Relaxed structures from a DFT study of Si on Al's site at the threading edge (a-type) dislocation in AlN (P63mc)

They can include metastable forms and reference structures, such as a clean host or a free molecule. Learned potentials proposed many of the starting structures, and made any amorphous part.

The defect in the dipole's cell (Al339N340Si, net moment 1 μB), relaxed in r2SCAN:
680
Lattice="26.4386 0 -0.0002 1.6211 26.9622 -0.0001 0 0 9.9566" pbc="T T T"
Al 19.956 21.91 0.058
N 23.613 18.909 1.713
N 8.999 9.056 1.82
N 22.24 16.179 1.836
N 22.157 0.131 1.899
N 18.89 0.189 1.901
N 25.456 0.227 1.897
N 2.347 0.405 1.895
N 15.559 0.389 1.898
N 5.669 0.584 1.897
N 12.243 0.581 1.899
N 8.958 0.667 1.899
N 20.55 2.813 1.895
N 23.78 2.811 1.894
N 0.612 2.91 1.895
N 17.304 2.907 1.898
N 3.93 3.083 1.896
N 13.996 3.094 1.899
N 7.291 3.296 1.899
N 10.641 3.308 1.901
N 18.998 5.52 1.893
N 22.175 5.47 1.891
N 25.359 5.501 1.892
N 2.144 5.621 1.896
N 15.791 5.65 1.899
N 5.439 5.838 1.903
N 12.504 5.876 1.907
N 8.984 6.245 1.931
N 20.662 8.187 1.883
N 23.724 8.168 1.883
N 26.78 8.249 1.882
N 17.624 8.299 1.884
N 3.345 8.434 1.879
N 14.643 8.489 1.881
N 6.228 8.722 1.856
N 11.776 8.769 1.855
N 22.206 10.873 1.875
N 25.194 10.91 1.874
N 19.229 10.97 1.877
N 1.704 11.089 1.876
N 16.299 11.174 1.88
N 4.608 11.343 1.872
N 13.395 11.398 1.872
N 7.5 11.605 1.857
N 10.496 11.623 1.857
N 20.743 13.617 1.867
N 23.698 13.56 1.863
N 26.618 13.741 1.871
N 17.848 13.869 1.881
N 3.081 13.996 1.876
N 14.927 14.066 1.876
N 6.005 14.217 1.87
N 11.995 14.247 1.87
N 8.999 14.302 1.868
N 25.118 16.355 1.858
N 19.399 16.562 1.889
N 1.554 16.653 1.878
N 16.461 16.744 1.878
N 4.492 16.858 1.875
N 13.508 16.902 1.877
N 7.487 16.969 1.875
N 10.507 16.983 1.875
N 21.075 19.218 1.893
N 26.377 19.298 1.87
N 18.089 19.404 1.875
N 2.887 19.49 1.875
N 5.916 19.616 1.879
N 12.051 19.647 1.882
N 15.093 19.551 1.882
N 8.983 19.669 1.88
N 24.068 21.741 1.907
N 19.999 21.975 1.89
N 27.397 22.025 1.895
N 16.849 22.145 1.895
N 4.182 22.197 1.889
N 7.371 22.301 1.888
N 10.537 22.328 1.888
N 13.693 22.275 1.89
N 22.125 24.393 1.908
N 25.489 24.489 1.9
N 2.401 24.7 1.894
N 18.724 24.664 1.899
N 15.426 24.844 1.896
N 5.695 24.868 1.893
N 8.947 24.965 1.893
N 12.178 24.957 1.894
Al 22.23 17.89 2.44
Al 25.089 18.119 2.444
Al 22.635 20.466 2.414
Al 18.415 21.186 2.448
Al 20.343 23.674 2.449
Al 22.16 1.944 2.473
Al 18.913 2 2.474
Al 25.431 2.029 2.474
Al 2.303 2.196 2.475
Al 15.613 2.183 2.475
Al 5.64 2.384 2.475
Al 12.287 2.385 2.476
Al 8.967 2.48 2.475
Al 20.574 4.613 2.476
Al 23.771 4.611 2.476
Al 0.556 4.704 2.477
Al 17.368 4.706 2.478
Al 3.83 4.869 2.48
Al 14.106 4.884 2.48
Al 7.184 5.082 2.502
Al 10.746 5.101 2.498
Al 19.106 7.317 2.481
Al 22.187 7.265 2.479
Al 25.277 7.296 2.479
Al 1.911 7.411 2.482
Al 16.059 7.445 2.483
Al 4.917 7.603 2.484
Al 13.077 7.64 2.484
Al 7.755 7.911 2.487
Al 10.267 7.944 2.494
Al 20.69 9.976 2.479
Al 23.71 9.955 2.478
Al 26.72 10.039 2.479
Al 17.703 10.096 2.48
Al 3.24 10.229 2.478
Al 14.767 10.292 2.478
Al 6.143 10.499 2.473
Al 11.87 10.541 2.474
Al 9.004 10.754 2.472
Al 22.205 12.648 2.476
Al 25.202 12.685 2.476
Al 19.23 12.756 2.478
Al 1.704 12.879 2.476
Al 16.323 12.979 2.477
Al 4.611 13.131 2.475
Al 13.407 13.185 2.475
Al 7.523 13.356 2.477
Al 10.486 13.373 2.477
Al 23.716 15.309 2.478
Al 20.723 15.381 2.48
Al 26.637 15.518 2.478
Al 17.865 15.677 2.478
Al 3.088 15.788 2.476
Al 14.939 15.86 2.476
Al 6.019 15.991 2.477
Al 11.989 16.022 2.477
Al 9.001 16.072 2.477
Al 1.48 18.448 2.478
Al 19.513 18.394 2.475
Al 16.551 18.541 2.474
Al 4.439 18.643 2.475
Al 13.549 18.688 2.475
Al 7.465 18.75 2.475
Al 10.513 18.764 2.475
Al 25.86 21.037 2.468
Al 2.631 21.263 2.468
Al 15.239 21.338 2.47
Al 5.808 21.398 2.471
Al 12.103 21.433 2.473
Al 8.963 21.455 2.473
Al 23.836 23.564 2.463
Al 27.224 23.807 2.469
Al 17.03 23.928 2.465
Al 4.09 23.982 2.47
Al 7.342 24.091 2.472
Al 10.56 24.119 2.473
Al 13.775 24.064 2.472
Al 22.133 26.234 2.469
Al 25.444 26.302 2.47
Al 18.801 26.445 2.468
Al 2.342 26.49 2.472
Al 15.484 26.638 2.473
Al 5.663 26.661 2.472
Al 8.949 26.764 2.473
Al 12.205 26.757 2.473
N 7.722 7.828 4.342
N 10.296 7.846 4.343
N 9.006 10.724 4.329
N 22.241 17.847 4.296
N 25.083 18.107 4.307
N 22.668 20.512 4.347
N 18.911 2.024 4.387
N 22.163 1.965 4.386
N 25.434 2.055 4.384
N 2.305 2.226 4.385
N 15.61 2.213 4.387
N 5.645 2.413 4.389
N 12.282 2.412 4.391
N 8.967 2.503 4.391
N 20.577 4.626 4.381
N 23.772 4.625 4.38
N 0.554 4.723 4.381
N 17.372 4.721 4.383
N 3.826 4.892 4.385
N 14.111 4.904 4.388
N 7.204 5.118 4.393
N 10.734 5.131 4.395
N 19.112 7.314 4.373
N 22.188 7.266 4.372
N 25.274 7.297 4.371
N 1.899 7.406 4.369
N 16.074 7.434 4.371
N 4.887 7.581 4.362
N 13.111 7.613 4.364
N 23.712 9.948 4.367
N 20.688 9.966 4.367
N 26.726 10.028 4.366
N 17.697 10.078 4.368
N 3.246 10.211 4.365
N 14.764 10.27 4.367
N 6.148 10.472 4.355
N 11.867 10.511 4.354
N 22.205 12.635 4.361
N 19.216 12.733 4.364
N 25.215 12.67 4.36
N 1.719 12.861 4.364
N 16.311 12.955 4.369
N 4.626 13.11 4.362
N 13.395 13.163 4.363
N 7.532 13.336 4.352
N 10.48 13.352 4.352
N 23.727 15.29 4.351
N 20.712 15.352 4.357
N 26.646 15.503 4.361
N 17.856 15.651 4.369
N 3.099 15.767 4.365
N 14.93 15.84 4.368
N 6.028 15.976 4.362
N 11.981 16.006 4.363
N 9.002 16.06 4.361
N 1.475 18.428 4.367
N 19.507 18.356 4.372
N 16.551 18.525 4.371
N 4.437 18.633 4.368
N 7.463 18.745 4.369
N 13.547 18.677 4.371
N 10.511 18.759 4.369
N 25.837 21.036 4.392
N 18.381 21.174 4.368
N 2.618 21.268 4.382
N 15.238 21.338 4.378
N 5.802 21.405 4.378
N 12.103 21.437 4.378
N 8.961 21.461 4.377
N 23.836 23.589 4.392
N 20.354 23.752 4.378
N 27.219 23.829 4.385
N 4.087 24.003 4.382
N 17.029 23.953 4.388
N 7.342 24.108 4.381
N 10.56 24.134 4.382
N 13.775 24.08 4.384
N 22.133 26.262 4.393
N 25.447 26.33 4.388
N 2.344 26.52 4.384
N 18.798 26.487 4.385
N 5.666 26.689 4.385
N 15.481 26.666 4.388
N 8.95 26.786 4.385
N 12.204 26.779 4.386
Al 5.429 5.847 4.94
Al 12.52 5.882 4.939
Al 8.993 6.301 4.861
Al 9.002 8.997 4.941
Al 23.576 18.912 4.927
Al 24.043 21.763 4.939
Al 18.885 0.218 4.962
Al 22.156 0.156 4.961
Al 25.459 0.257 4.961
Al 2.35 0.436 4.962
Al 15.556 0.418 4.965
Al 5.672 0.608 4.961
Al 12.243 0.603 4.962
Al 8.96 0.686 4.96
Al 20.549 2.831 4.962
Al 23.781 2.832 4.961
Al 0.613 2.936 4.96
Al 17.302 2.928 4.961
Al 3.93 3.11 4.959
Al 13.997 3.117 4.96
Al 7.292 3.324 4.953
Al 10.642 3.331 4.954
Al 19.002 5.528 4.961
Al 22.175 5.478 4.962
Al 25.356 5.512 4.961
Al 2.136 5.633 4.957
Al 15.802 5.658 4.957
Al 20.662 8.182 4.966
Al 23.724 8.165 4.965
Al 26.778 8.243 4.965
Al 17.626 8.289 4.966
Al 3.341 8.419 4.965
Al 14.65 8.472 4.965
Al 6.233 8.688 4.955
Al 11.772 8.73 4.956
Al 22.204 10.861 4.968
Al 25.201 10.896 4.968
Al 19.22 10.954 4.968
Al 1.716 11.07 4.965
Al 16.29 11.153 4.965
Al 4.623 11.319 4.963
Al 13.384 11.373 4.964
Al 7.515 11.576 4.961
Al 10.487 11.594 4.961
Al 23.704 13.54 4.969
Al 20.731 13.595 4.97
Al 26.633 13.72 4.966
Al 17.833 13.846 4.965
Al 3.1 13.972 4.964
Al 14.914 14.044 4.966
Al 6.022 14.196 4.964
Al 11.984 14.227 4.965
Al 9.002 14.286 4.963
Al 22.234 16.166 4.965
Al 25.121 16.347 4.959
Al 19.388 16.532 4.963
Al 1.569 16.63 4.964
Al 16.455 16.727 4.969
Al 4.504 16.842 4.967
Al 13.502 16.887 4.968
Al 7.492 16.959 4.966
Al 10.506 16.973 4.966
Al 21.095 19.125 4.99
Al 26.354 19.272 4.965
Al 18.102 19.391 4.98
Al 2.88 19.481 4.971
Al 15.099 19.542 4.97
Al 5.915 19.613 4.968
Al 12.053 19.643 4.968
Al 8.984 19.668 4.967
Al 27.384 22.04 4.96
Al 4.178 22.211 4.965
Al 16.845 22.158 4.97
Al 7.371 22.312 4.965
Al 10.54 22.337 4.965
Al 13.699 22.281 4.967
Al 22.117 24.429 4.966
Al 25.487 24.52 4.961
Al 2.4 24.728 4.963
Al 18.714 24.708 4.975
Al 5.696 24.891 4.963
Al 15.427 24.865 4.966
Al 8.95 24.982 4.963
Al 12.18 24.973 4.964
Al 19.849 22.103 5.051
N 6.228 8.722 6.834
N 11.776 8.768 6.834
N 8.999 9.056 6.798
N 4.608 11.343 6.85
N 13.395 11.397 6.85
N 7.5 11.605 6.835
N 10.496 11.623 6.835
N 20.744 13.618 6.848
N 23.698 13.562 6.844
N 6.005 14.217 6.848
N 11.995 14.247 6.849
N 8.999 14.302 6.846
N 22.238 16.193 6.829
N 25.123 16.365 6.843
N 23.626 18.913 6.774
N 19.974 21.979 6.828
N 22.156 0.13 6.878
N 18.89 0.188 6.879
N 25.456 0.228 6.875
N 2.348 0.405 6.873
N 15.56 0.388 6.878
N 5.669 0.584 6.875
N 12.243 0.581 6.877
N 8.958 0.667 6.877
N 20.55 2.813 6.873
N 23.779 2.811 6.873
N 0.612 2.911 6.874
N 17.303 2.906 6.876
N 3.93 3.083 6.875
N 13.996 3.094 6.878
N 7.291 3.296 6.878
N 10.641 3.308 6.879
N 18.998 5.52 6.872
N 22.174 5.47 6.869
N 25.359 5.501 6.87
N 2.144 5.621 6.874
N 15.791 5.65 6.877
N 5.439 5.838 6.882
N 12.504 5.875 6.885
N 8.983 6.245 6.91
N 20.662 8.187 6.862
N 23.724 8.168 6.861
N 26.779 8.249 6.861
N 17.624 8.299 6.863
N 3.345 8.433 6.858
N 14.643 8.489 6.859
N 22.206 10.873 6.854
N 25.194 10.91 6.853
N 19.229 10.97 6.856
N 1.704 11.088 6.855
N 16.299 11.174 6.858
N 26.618 13.74 6.851
N 17.847 13.869 6.858
N 3.082 13.995 6.854
N 14.927 14.065 6.855
N 19.395 16.56 6.855
N 1.559 16.651 6.854
N 16.46 16.744 6.857
N 4.494 16.858 6.854
N 13.508 16.902 6.855
N 7.488 16.97 6.853
N 10.507 16.983 6.853
N 21.071 19.218 6.87
N 26.384 19.29 6.853
N 18.084 19.402 6.856
N 2.892 19.491 6.857
N 5.918 19.616 6.858
N 12.05 19.647 6.859
N 15.092 19.552 6.859
N 8.983 19.67 6.859
N 24.073 21.753 6.861
N 27.401 22.027 6.862
N 16.846 22.145 6.862
N 4.184 22.197 6.865
N 7.371 22.302 6.866
N 10.537 22.329 6.866
N 13.693 22.275 6.866
N 22.125 24.389 6.889
N 25.49 24.489 6.88
N 2.402 24.7 6.871
N 18.725 24.663 6.882
N 15.425 24.844 6.874
N 5.695 24.868 6.871
N 8.947 24.965 6.871
N 12.178 24.957 6.872
Al 9.004 10.754 7.45
Al 23.718 15.315 7.449
Al 26.639 15.519 7.449
Al 22.242 17.909 7.428
Al 25.087 18.126 7.435
Al 22.769 20.439 7.427
Al 25.874 21.039 7.432
Al 18.4 21.18 7.444
Al 2.634 21.265 7.444
Al 5.809 21.398 7.449
Al 23.843 23.562 7.443
Al 27.227 23.807 7.445
Al 17.026 23.926 7.448
Al 4.091 23.982 7.448
Al 7.343 24.091 7.45
Al 25.444 26.303 7.448
Al 2.342 26.49 7.45
Al 22.16 1.943 7.452
Al 18.912 1.999 7.453
Al 25.431 2.029 7.452
Al 2.304 2.197 7.453
Al 15.614 2.182 7.455
Al 5.64 2.384 7.454
Al 12.287 2.385 7.454
Al 8.967 2.48 7.454
Al 20.574 4.612 7.455
Al 23.77 4.611 7.454
Al 0.556 4.704 7.455
Al 17.368 4.706 7.456
Al 3.83 4.869 7.458
Al 14.107 4.884 7.459
Al 7.184 5.082 7.48
Al 10.747 5.101 7.476
Al 19.106 7.317 7.459
Al 22.187 7.265 7.457
Al 25.277 7.296 7.458
Al 1.911 7.411 7.46
Al 16.059 7.445 7.461
Al 4.917 7.603 7.462
Al 13.078 7.64 7.463
Al 7.755 7.911 7.466
Al 10.266 7.944 7.472
Al 20.69 9.977 7.458
Al 23.71 9.956 7.457
Al 26.72 10.04 7.458
Al 17.703 10.096 7.459
Al 3.24 10.229 7.456
Al 14.767 10.292 7.456
Al 6.143 10.499 7.451
Al 11.87 10.541 7.452
Al 22.205 12.649 7.455
Al 25.202 12.686 7.455
Al 19.23 12.757 7.457
Al 1.704 12.879 7.454
Al 16.323 12.979 7.455
Al 4.611 13.13 7.453
Al 13.407 13.185 7.454
Al 7.523 13.355 7.455
Al 10.486 13.373 7.455
Al 20.719 15.384 7.451
Al 17.864 15.676 7.455
Al 3.09 15.787 7.454
Al 14.938 15.86 7.455
Al 6.02 15.99 7.455
Al 11.988 16.021 7.456
Al 9.002 16.071 7.455
Al 1.485 18.445 7.451
Al 19.504 18.386 7.457
Al 16.545 18.539 7.456
Al 4.442 18.642 7.454
Al 13.547 18.688 7.454
Al 7.466 18.75 7.454
Al 10.513 18.764 7.454
Al 15.237 21.338 7.451
Al 12.102 21.434 7.451
Al 8.963 21.455 7.451
Al 20.349 23.662 7.455
Al 10.56 24.119 7.451
Al 13.775 24.064 7.451
Al 22.132 26.231 7.45
Al 18.802 26.442 7.457
Al 15.484 26.637 7.452
Al 5.663 26.661 7.45
Al 8.949 26.764 7.451
Al 12.205 26.757 7.451
N 25.274 7.298 9.35
N 1.898 7.407 9.348
N 16.075 7.433 9.349
N 4.886 7.582 9.341
N 13.111 7.612 9.342
N 7.722 7.828 9.32
N 10.296 7.846 9.322
N 20.688 9.968 9.346
N 23.712 9.951 9.345
N 26.725 10.03 9.344
N 17.698 10.079 9.347
N 3.245 10.212 9.344
N 14.763 10.268 9.346
N 6.147 10.472 9.333
N 11.867 10.51 9.333
N 9.005 10.724 9.307
N 22.204 12.64 9.339
N 19.217 12.737 9.342
N 25.21 12.678 9.339
N 1.716 12.865 9.342
N 16.308 12.951 9.346
N 4.625 13.11 9.341
N 13.394 13.162 9.342
N 7.532 13.335 9.33
N 10.479 13.352 9.33
N 23.714 15.309 9.323
N 20.71 15.368 9.329
N 26.637 15.516 9.335
N 17.848 15.64 9.348
N 3.095 15.768 9.344
N 14.925 15.837 9.346
N 6.026 15.975 9.34
N 11.979 16.006 9.341
N 9 16.059 9.339
N 22.246 17.922 9.333
N 25 18.147 9.344
N 19.477 18.312 9.345
N 1.448 18.425 9.343
N 16.534 18.517 9.35
N 4.43 18.631 9.347
N 7.46 18.745 9.347
N 13.541 18.677 9.349
N 10.508 18.759 9.348
N 22.987 20.423 9.336
N 18.32 21.173 9.347
N 18.91 2.017 9.366
N 22.161 1.961 9.364
N 25.434 2.055 9.362
N 2.306 2.228 9.363
N 15.613 2.205 9.366
N 5.645 2.413 9.368
N 12.282 2.411 9.37
N 8.967 2.504 9.369
N 20.576 4.624 9.359
N 23.771 4.625 9.358
N 0.554 4.723 9.359
N 17.372 4.719 9.362
N 3.826 4.893 9.363
N 14.112 4.902 9.366
N 7.204 5.119 9.371
N 10.734 5.131 9.373
N 19.112 7.314 9.351
N 22.188 7.266 9.351
N 25.908 21.057 9.36
N 2.633 21.268 9.359
N 15.224 21.34 9.359
N 5.805 21.404 9.356
N 12.098 21.438 9.356
N 8.96 21.461 9.355
N 23.855 23.569 9.374
N 20.365 23.679 9.372
N 27.23 23.836 9.363
N 17.022 23.95 9.366
N 4.09 24.003 9.361
N 7.343 24.108 9.36
N 10.559 24.135 9.36
N 13.773 24.081 9.362
N 22.133 26.246 9.372
N 25.448 26.33 9.365
N 2.346 26.524 9.362
N 18.805 26.46 9.37
N 5.667 26.69 9.363
N 15.481 26.664 9.366
N 8.95 26.787 9.364
N 12.203 26.779 9.365
Al 8.993 6.301 9.839
Al 18.885 0.206 9.941
Al 22.155 0.151 9.939
Al 25.46 0.258 9.939
Al 2.351 0.438 9.94
Al 15.562 0.405 9.942
Al 5.672 0.609 9.939
Al 12.244 0.602 9.94
Al 8.96 0.686 9.939
Al 20.548 2.828 9.941
Al 23.78 2.83 9.939
Al 0.613 2.937 9.939
Al 17.303 2.925 9.94
Al 3.93 3.111 9.937
Al 13.999 3.114 9.938
Al 7.293 3.324 9.931
Al 10.643 3.33 9.932
Al 19.002 5.527 9.94
Al 22.175 5.478 9.94
Al 25.356 5.513 9.939
Al 2.136 5.634 9.935
Al 15.803 5.657 9.935
Al 5.429 5.847 9.918
Al 12.521 5.88 9.918
Al 20.662 8.183 9.944
Al 23.723 8.166 9.943
Al 26.777 8.245 9.943
Al 17.627 8.289 9.944
Al 3.34 8.42 9.943
Al 14.65 8.47 9.943
Al 6.233 8.689 9.934
Al 11.772 8.729 9.934
Al 9.002 8.997 9.92
Al 22.203 10.864 9.946
Al 25.199 10.901 9.946
Al 19.221 10.955 9.946
Al 1.714 11.072 9.944
Al 16.289 11.151 9.944
Al 4.623 11.32 9.941
Al 13.384 11.373 9.942
Al 7.515 11.576 9.939
Al 10.487 11.594 9.939
Al 20.73 13.604 9.946
Al 23.699 13.55 9.946
Al 26.631 13.725 9.944
Al 17.829 13.841 9.944
Al 3.1 13.972 9.943
Al 14.912 14.043 9.944
Al 6.022 14.196 9.943
Al 11.984 14.227 9.943
Al 9.001 14.286 9.941
Al 22.221 16.182 9.945
Al 25.112 16.336 9.95
Al 19.373 16.526 9.949
Al 1.566 16.631 9.947
Al 16.451 16.723 9.946
Al 4.502 16.84 9.946
Al 13.5 16.886 9.946
Al 7.491 16.959 9.944
Al 10.504 16.973 9.944
Si 23.539 18.887 9.924
Al 18.089 19.387 9.944
Al 2.871 19.478 9.945
Al 15.093 19.544 9.948
Al 5.911 19.612 9.946
Al 12.05 19.643 9.946
Al 8.981 19.668 9.945
Al 24.166 21.759 9.947
Al 27.417 22.051 9.944
Al 4.185 22.211 9.944
Al 7.372 22.312 9.944
Al 10.538 22.337 9.944
Al 13.693 22.282 9.946
Al 22.114 24.402 9.942
Al 25.495 24.524 9.938
Al 2.405 24.734 9.942
Al 18.734 24.654 9.948
Al 5.698 24.892 9.942
Al 15.428 24.863 9.944
Al 8.95 24.983 9.942
Al 12.18 24.974 9.942
Al 20.988 19.259 9.955
Al 26.351 19.3 9.95
Al 16.839 22.157 9.952
